Relaxed crystal structures

SnO2 (Pbcn), relaxed in r2SCAN:
{"group": "Pbcn", "cell": {"a": 4.721, "b": 5.758, "c": 15.903}, "sites": [["Sn", "4c", 0, 0.0297, 0.25], ["Sn", "8d", 0.0028, 0.3476, 0.084], ["O", "8d", 0.2082, 0.3745, 0.5294], ["O", "8d", 0.2128, 0.0719, 0.3622], ["O", "8d", 0.2271, 0.3035, 0.1949]]}

KSnO2 (P-1), relaxed in r2SCAN:
{"group": "P-1", "cell": {"a": 6.613, "b": 6.667, "c": 7.408, "alpha": 96.63, "beta": 115.55, "gamma": 101.63}, "sites": [["K", "2i", 0.2273, 0.0191, 0.2356], ["K", "2i", 0.258, 0.554, 0.5145], ["Sn", "2i", 0.2385, 0.509, 0.0006], ["Sn", "2i", 0.2935, 0.1105, 0.7617], ["O", "2i", 0.0169, 0.3309, 0.0911], ["O", "2i", 0.0887, 0.3106, 0.7173], ["O", "2i", 0.4533, 0.7073, 0.2888], ["O", "2i", 0.4806, 0.3092, 0.0585]]}
